Relaxed structures: Pm-3m Ni3Ge(100) on Cmc21 Ca3Ti2O7(100)

5 cells of Ni3Ge(100) on 2 of Ca3Ti2O7(100), with [02-1] along [011]; the film is strained by −2.4% and −3.1% in the plane and +2.7% along its normal. The learned potential PET-MAD placed the film on the substrate, for up to three pairs of terminations. DFT then relaxed up to 6 Å on each side of the interface, with the rest of the substrate held and the rest of the film rigid, and the same atoms of each slab alone.

The interface (24 Ca, 20 Ge, 60 Ni, 56 O and 16 Ti atoms), relaxed in r2SCAN+rVV10:
176
Lattice="5.3996 5.4357 0 -5.3996 5.4357 0 0 0 46.08" pbc="T T F"
O 1.698 2.784 7.024
O -1.695 5.501 7.024
O 3.705 5.501 7.024
O 1.698 8.219 7.024
Ca -1.449 3.181 7.236
Ca -3.943 5.895 7.235
Ca 1.457 5.895 7.235
Ca -1.449 8.617 7.236
O -0.248 1.801 8.647
O 0.252 4.52 8.648
O -0.248 7.237 8.647
O 0.252 9.956 8.648
Ti 1.35 2.978 8.878
Ti -1.346 5.697 8.88
Ti 4.054 5.697 8.88
Ti 1.35 8.413 8.878
O -2.453 4.013 9.181
O 2.946 4.013 9.181
O -2.944 6.73 9.181
O 2.455 6.73 9.181
Ca -1.359 2.73 10.843
O 0.969 3.008 10.828
Ca -4.036 5.445 10.842
Ca 1.363 5.445 10.842
O -0.968 5.726 10.827
O 4.432 5.726 10.827
Ca -1.359 8.165 10.843
O 0.969 8.444 10.828
O -2.491 4.061 12.452
O 2.909 4.061 12.452
O -2.909 6.779 12.452
O 2.491 6.779 12.452
Ti 1.348 2.946 12.747
Ti -1.348 5.663 12.747
Ti 4.052 5.664 12.747
Ti 1.348 8.381 12.747
O -0.211 1.768 12.984
O 0.211 4.486 12.984
O -0.211 7.203 12.984
O 0.211 9.921 12.984
Ca -1.393 3.125 14.458
Ca -4.006 5.843 14.458
Ca 1.393 5.843 14.458
Ca -1.393 8.561 14.458
O 1.687 2.821 14.653
O -1.687 5.539 14.653
O 3.713 5.539 14.653
O 1.687 8.257 14.653
O -1.013 2.821 16.686
O -4.387 5.539 16.686
O 1.013 5.539 16.686
O -1.013 8.257 16.686
Ca 1.306 3.125 16.88
Ca -1.306 5.843 16.88
Ca 4.093 5.843 16.88
Ca 1.306 8.561 16.88
O -2.489 4.486 18.354
O 2.911 4.486 18.354
O -2.911 7.203 18.354
O 2.489 7.203 18.354
Ti -1.352 2.946 18.592
Ti -4.048 5.664 18.592
Ti 1.352 5.664 18.592
Ti -1.352 8.381 18.592
O -0.209 1.343 18.887
O 0.209 4.061 18.887
O -0.209 6.779 18.887
O 0.209 9.497 18.887
Ca 1.328 2.714 20.507
O -1.735 3.009 20.516
Ca -1.332 5.427 20.501
Ca 4.057 5.439 20.499
O -3.657 5.72 20.514
O 1.733 5.728 20.514
Ca 1.337 8.154 20.505
O -1.744 8.456 20.516
O -0.216 1.326 22.104
O 0.215 4.049 22.127
O -0.225 6.773 22.105
O 0.213 9.485 22.127
Ti -1.334 2.945 22.449
Ti -4.071 5.664 22.433
Ti 1.322 5.67 22.44
Ti -1.341 8.384 22.434
O -2.503 4.458 22.696
O 2.887 4.464 22.698
O -2.904 7.187 22.679
O 2.501 7.183 22.682
Ca 1.358 3.146 24.097
Ca -1.381 5.886 24.094
Ca 4.05 5.859 24.088
Ca 1.337 8.568 24.092
O -0.92 2.765 24.326
O -4.456 5.552 24.32
O 0.91 5.582 24.315
O -0.943 8.231 24.33
Ni -0.602 2.618 26.239
Ni 0.672 5.708 26.212
Ni -4.727 5.778 26.207
Ni -0.624 8.06 26.245
Ni 3.729 4.739 26.636
Ni 2.684 6.936 26.585
Ni 1.656 3.591 26.733
Ni -1.621 4.755 26.661
Ni -2.687 6.903 26.651
Ni 1.671 9.108 26.705
Ni 0.91 1.927 28.245
Ge 4.293 6.33 28.23
Ni -0.909 6.408 28.234
Ni -2.055 3.052 28.336
Ge 0.004 4.182 28.29
Ge -3.231 5.314 28.339
Ni 2.07 5.338 28.328
Ge 1.089 7.488 28.255
Ge -2.119 8.503 28.337
Ni -0.005 9.644 28.297
Ni 1.623 3.623 30.068
Ni -1.608 4.75 30.083
Ni 3.765 4.74 30.089
Ni -4.865 5.81 30.126
Ni 0.545 5.813 30.148
Ni -2.694 6.907 30.059
Ni 2.705 6.91 30.119
Ni -0.523 7.999 30.118
Ni 1.642 9.077 30.083
Ni -0.53 2.559 30.152
Ni 1.085 2.013 31.921
Ni -2.154 3.1 31.921
Ge 0.006 4.188 31.921
Ge -3.234 5.275 31.921
Ni 2.165 5.275 31.921
Ni -1.074 6.362 31.921
Ge 4.325 6.362 31.921
Ge 1.085 7.449 31.921
Ge -2.154 8.536 31.921
Ni 0.006 9.623 31.921
Ni -0.534 2.557 33.73
Ni 1.625 3.644 33.73
Ni -1.614 4.731 33.73
Ni 3.785 4.731 33.73
Ni -4.854 5.818 33.73
Ni 0.545 5.818 33.73
Ni -2.694 6.905 33.73
Ni 2.705 6.905 33.73
Ni -0.534 7.993 33.73
Ni 1.625 9.08 33.73
Ni 1.084 2.014 35.531
Ni -2.156 3.101 35.531
Ge 0.005 4.188 35.517
Ge -3.234 5.275 35.517
Ni 2.164 5.276 35.531
Ni -1.076 6.363 35.531
Ge 4.325 6.362 35.517
Ge 1.085 7.449 35.517
Ge -2.155 8.536 35.517
Ni 0.004 9.624 35.531
Ni -0.534 2.558 37.336
Ni 1.626 3.645 37.336
Ni -1.614 4.732 37.336
Ni 3.785 4.732 37.336
Ni -4.854 5.819 37.336
Ni 0.546 5.819 37.336
Ni -2.694 6.906 37.336
Ni 2.706 6.906 37.336
Ni -0.534 7.993 37.336
Ni 1.626 9.081 37.336
Ni 1.086 2.014 39.112
Ni -2.154 3.101 39.112
Ge 0.008 4.188 39.104
Ge -3.232 5.275 39.104
Ni 2.166 5.276 39.112
Ni -1.074 6.363 39.112
Ge 4.327 6.362 39.104
Ge 1.088 7.449 39.104
Ge -2.152 8.537 39.104
Ni 0.006 9.624 39.112

The strained slab of Pm-3m Ni3Ge(100) alone (20 Ge and 60 Ni atoms), relaxed in r2SCAN+rVV10:
80
Lattice="5.3996 5.4357 0 -5.3996 5.4357 0 0 0 25.6" pbc="T T F"
Ni -0.54 2.553 6.506
Ni 1.62 3.64 6.509
Ni -1.62 4.727 6.509
Ni 3.779 4.729 6.506
Ni -4.861 5.815 6.509
Ni 0.54 5.814 6.506
Ni -2.7 6.9 6.506
Ni 2.699 6.903 6.509
Ni -0.541 7.989 6.509
Ni 1.619 9.077 6.506
Ge 0 4.184 8.236
Ge -3.24 5.271 8.237
Ge 4.319 6.359 8.237
Ge 1.079 7.446 8.236
Ge -2.16 8.533 8.236
Ni 1.08 2.01 8.27
Ni -2.161 3.097 8.27
Ni 2.159 5.271 8.27
Ni -1.081 6.358 8.27
Ni -0.001 9.62 8.27
Ni -0.54 2.553 10.065
Ni 1.619 3.64 10.065
Ni -1.62 4.728 10.066
Ni 3.779 4.727 10.065
Ni -4.86 5.815 10.066
Ni 0.54 5.815 10.065
Ni -2.7 6.902 10.065
Ni 2.699 6.902 10.065
Ni -0.54 7.989 10.065
Ni 1.619 9.076 10.065
Ni 1.08 2.01 11.874
Ni -2.16 3.097 11.874
Ge 0 4.184 11.874
Ge -3.24 5.271 11.874
Ni 2.159 5.271 11.874
Ni -1.08 6.358 11.874
Ge 4.319 6.358 11.874
Ge 1.08 7.445 11.874
Ge -2.16 8.532 11.874
Ni 0 9.62 11.874
Ni -0.54 2.553 13.683
Ni 1.619 3.64 13.683
Ni -1.62 4.727 13.683
Ni 3.779 4.727 13.683
Ni -4.86 5.814 13.683
Ni 0.54 5.814 13.683
Ni -2.7 6.902 13.683
Ni 2.699 6.902 13.683
Ni -0.54 7.989 13.683
Ni 1.619 9.076 13.683
Ni 1.078 2.011 15.484
Ni -2.162 3.098 15.484
Ge -0.001 4.184 15.47
Ge -3.24 5.271 15.47
Ni 2.158 5.272 15.484
Ni -1.082 6.359 15.484
Ge 4.319 6.358 15.47
Ge 1.079 7.445 15.47
Ge -2.16 8.532 15.47
Ni -0.002 9.621 15.484
Ni -0.54 2.554 17.289
Ni 1.62 3.641 17.289
Ni -1.62 4.728 17.289
Ni 3.78 4.728 17.289
Ni -4.86 5.815 17.289
Ni 0.54 5.815 17.289
Ni -2.7 6.903 17.289
Ni 2.7 6.902 17.289
Ni -0.54 7.99 17.289
Ni 1.62 9.077 17.289
Ni 1.08 2.011 19.065
Ni -2.16 3.098 19.065
Ge 0.002 4.184 19.057
Ge -3.238 5.271 19.057
Ni 2.16 5.272 19.065
Ni -1.08 6.359 19.065
Ge 4.321 6.359 19.057
Ge 1.082 7.446 19.057
Ge -2.158 8.533 19.057
Ni 0 9.62 19.065

The interface (24 Ca, 20 Ge, 60 Ni, 56 O and 16 Ti atoms), relaxed in r2SCAN+rVV10:
176
Lattice="5.3996 5.4357 0 -5.3996 5.4357 0 0 0 46.08" pbc="T T F"
O 1.698 2.784 6.881
O -1.695 5.501 6.881
O 3.705 5.501 6.881
O 1.698 8.219 6.881
Ca -1.449 3.181 7.093
Ca -3.943 5.895 7.092
Ca 1.457 5.895 7.092
Ca -1.449 8.617 7.093
O -0.248 1.801 8.504
O 0.252 4.52 8.505
O -0.248 7.237 8.504
O 0.252 9.956 8.505
Ti 1.35 2.978 8.735
Ti -1.346 5.697 8.737
Ti 4.054 5.697 8.737
Ti 1.35 8.413 8.735
O -2.453 4.013 9.038
O 2.946 4.013 9.038
O -2.944 6.73 9.037
O 2.455 6.73 9.037
Ca -1.359 2.73 10.7
O 0.969 3.008 10.685
Ca -4.036 5.445 10.7
Ca 1.363 5.445 10.7
O -0.968 5.726 10.684
O 4.432 5.726 10.684
Ca -1.359 8.165 10.7
O 0.969 8.444 10.685
O -2.491 4.061 12.309
O 2.909 4.061 12.309
O -2.909 6.779 12.309
O 2.491 6.779 12.309
Ti 1.348 2.946 12.604
Ti -1.348 5.663 12.604
Ti 4.052 5.664 12.604
Ti 1.348 8.381 12.604
O -0.211 1.768 12.841
O 0.211 4.486 12.841
O -0.211 7.203 12.841
O 0.211 9.921 12.841
Ca -1.393 3.125 14.315
Ca -4.006 5.843 14.315
Ca 1.393 5.843 14.315
Ca -1.393 8.561 14.315
O 1.687 2.821 14.51
O -1.687 5.539 14.51
O 3.713 5.539 14.51
O 1.687 8.257 14.51
O -1.013 2.821 16.543
O -4.387 5.539 16.543
O 1.013 5.539 16.543
O -1.013 8.257 16.543
Ca 1.306 3.125 16.737
Ca -1.306 5.843 16.737
Ca 4.093 5.843 16.737
Ca 1.306 8.561 16.737
O -2.489 4.486 18.211
O 2.911 4.486 18.211
O -2.911 7.203 18.211
O 2.489 7.203 18.211
Ti -1.352 2.946 18.449
Ti -4.048 5.664 18.449
Ti 1.352 5.664 18.449
Ti -1.352 8.381 18.449
O -0.209 1.343 18.744
O 0.209 4.061 18.744
O -0.209 6.779 18.744
O 0.209 9.497 18.744
O -1.764 3.021 20.345
Ca 1.344 2.719 20.358
Ca -1.369 5.449 20.351
Ca 4.102 5.412 20.361
O -3.69 5.738 20.389
O 1.771 5.718 20.378
Ca 1.312 8.171 20.37
O -1.728 8.445 20.375
O -0.243 1.324 21.981
O 0.223 4.052 21.96
O -0.227 6.735 21.954
O 0.216 9.492 22.018
Ti 1.333 5.673 22.22
Ti -1.365 2.978 22.286
Ti -4.091 5.694 22.312
Ti -1.347 8.399 22.363
O -2.522 4.507 22.537
O 2.447 7.208 22.542
O 2.907 4.486 22.609
O -2.932 7.209 22.572
Ca 1.262 3.13 23.991
Ca -1.365 5.858 23.975
Ca 4.038 5.959 24.004
Ca 1.322 8.618 23.979
O -0.999 2.847 24.08
O 0.924 5.52 24.194
O -0.889 8.148 24.152
O -4.472 5.585 24.26
Ge 0.938 5.646 26.1
Ni -4.587 5.619 26.276
Ni -0.281 7.727 26.647
Ge -0.313 2.454 26.814
Ni 1.795 3.543 26.836
Ge 3.952 4.612 26.82
Ni -1.241 4.735 26.811
Ge -2.495 6.812 26.846
Ni 2.891 6.807 26.79
Ge -3.474 3.533 26.878
Ni 0.222 9.526 28.446
Ni -3.021 5.176 28.527
Ni 4.571 6.252 28.508
Ni 1.293 7.341 28.55
Ni -1.92 8.43 28.547
Ni 1.301 1.875 28.557
Ni -1.899 3.007 28.573
Ni 0.246 4.1 28.612
Ni 2.371 5.189 28.575
Ni -0.826 6.275 28.59
Ge -0.299 2.451 30.388
Ni 1.865 3.537 30.363
Ni -1.403 4.636 30.367
Ge 4.012 4.644 30.362
Ni -4.636 5.698 30.352
Ge 0.768 5.729 30.389
Ge -2.466 6.801 30.38
Ni 2.938 6.811 30.354
Ni -0.307 7.924 30.358
Ge 1.841 8.975 30.361
Ni 1.311 1.917 32.177
Ni -1.929 3.004 32.177
Ni 0.231 4.091 32.177
Ni -3.009 5.178 32.177
Ni 2.391 5.178 32.177
Ni -0.849 6.265 32.177
Ni 4.551 6.265 32.177
Ni 1.311 7.353 32.177
Ni -1.929 8.44 32.177
Ni 0.231 9.527 32.177
Ge -0.309 2.46 33.986
Ni 1.851 3.547 33.986
Ni -1.389 4.635 33.986
Ge 4.011 4.635 33.986
Ni -4.629 5.722 33.986
Ge 0.771 5.722 33.986
Ge -2.469 6.809 33.986
Ni 2.931 6.809 33.986
Ni -0.309 7.896 33.986
Ge 1.851 8.983 33.986
Ni 1.308 1.917 35.786
Ni -1.932 3.005 35.786
Ni 0.229 4.091 35.785
Ni -3.011 5.178 35.785
Ni 2.388 5.179 35.786
Ni -0.852 6.266 35.786
Ni 4.548 6.265 35.785
Ni 1.309 7.352 35.785
Ni -1.931 8.439 35.785
Ni 0.228 9.527 35.786
Ge -0.31 2.461 37.591
Ni 1.85 3.549 37.588
Ni -1.39 4.637 37.588
Ge 4.01 4.636 37.591
Ni -4.63 5.724 37.588
Ge 0.77 5.723 37.591
Ge -2.47 6.81 37.591
Ni 2.93 6.811 37.588
Ni -0.31 7.898 37.588
Ge 1.85 8.984 37.591
Ni 1.31 1.919 39.319
Ni -1.93 3.006 39.319
Ni 0.229 4.092 39.323
Ni -3.011 5.179 39.323
Ni 2.389 5.181 39.319
Ni -0.85 6.268 39.319
Ni 4.549 6.266 39.323
Ni 1.309 7.353 39.323
Ni -1.931 8.44 39.323
Ni 0.229 9.529 39.319

The strained slab of Pm-3m Ni3Ge(100) alone (20 Ge and 60 Ni atoms), relaxed in r2SCAN+rVV10:
80
Lattice="5.3996 5.4357 0 -5.3996 5.4357 0 0 0 25.6" pbc="T T F"
Ge -0.35 2.485 6.512
Ni 1.809 3.573 6.484
Ni -1.43 4.66 6.484
Ge 3.969 4.66 6.512
Ni -4.67 5.747 6.484
Ge 0.73 5.747 6.512
Ge -2.51 6.834 6.512
Ni 2.889 6.834 6.484
Ni -0.351 7.921 6.484
Ge 1.81 9.008 6.512
Ni 1.269 1.942 8.289
Ni -1.97 3.029 8.289
Ni 0.189 4.116 8.288
Ni -3.05 5.203 8.288
Ni 2.349 5.203 8.289
Ni -0.891 6.29 8.289
Ni 4.509 6.29 8.288
Ni 1.269 7.378 8.288
Ni -1.971 8.465 8.288
Ni 0.189 9.552 8.289
Ge -0.35 2.485 10.122
Ni 1.809 3.572 10.099
Ni -1.431 4.66 10.099
Ge 3.969 4.66 10.122
Ni -4.67 5.747 10.099
Ge 0.729 5.747 10.122
Ge -2.51 6.834 10.122
Ni 2.889 6.834 10.099
Ni -0.351 7.921 10.099
Ge 1.809 9.008 10.122
Ni 1.269 1.941 11.918
Ni -1.97 3.029 11.918
Ni 0.189 4.116 11.918
Ni -3.05 5.203 11.918
Ni 2.349 5.203 11.918
Ni -0.891 6.29 11.918
Ni 4.509 6.29 11.918
Ni 1.269 7.377 11.918
Ni -1.97 8.464 11.918
Ni 0.19 9.551 11.918
Ge -0.351 2.485 13.727
Ni 1.809 3.572 13.727
Ni -1.43 4.659 13.727
Ge 3.969 4.659 13.727
Ni -4.67 5.746 13.727
Ge 0.729 5.746 13.727
Ge -2.51 6.833 13.727
Ni 2.889 6.834 13.727
Ni -0.351 7.921 13.727
Ge 1.809 9.008 13.727
Ni 1.266 1.942 15.527
Ni -1.973 3.029 15.527
Ni 0.187 4.115 15.526
Ni -3.053 5.203 15.526
Ni 2.346 5.203 15.527
Ni -0.893 6.291 15.527
Ni 4.507 6.29 15.526
Ni 1.267 7.377 15.526
Ni -1.973 8.464 15.526
Ni 0.186 9.552 15.527
Ge -0.352 2.486 17.332
Ni 1.808 3.574 17.329
Ni -1.431 4.661 17.329
Ge 3.968 4.66 17.332
Ni -4.671 5.748 17.329
Ge 0.728 5.747 17.332
Ge -2.511 6.835 17.332
Ni 2.888 6.835 17.329
Ni -0.351 7.923 17.329
Ge 1.808 9.009 17.332
Ni 1.268 1.944 19.06
Ni -1.972 3.031 19.06
Ni 0.188 4.116 19.063
Ni -3.052 5.203 19.063
Ni 2.348 5.205 19.06
Ni -0.892 6.292 19.06
Ni 4.507 6.29 19.063
Ni 1.267 7.378 19.063
Ni -1.972 8.465 19.063
Ni 0.188 9.554 19.06
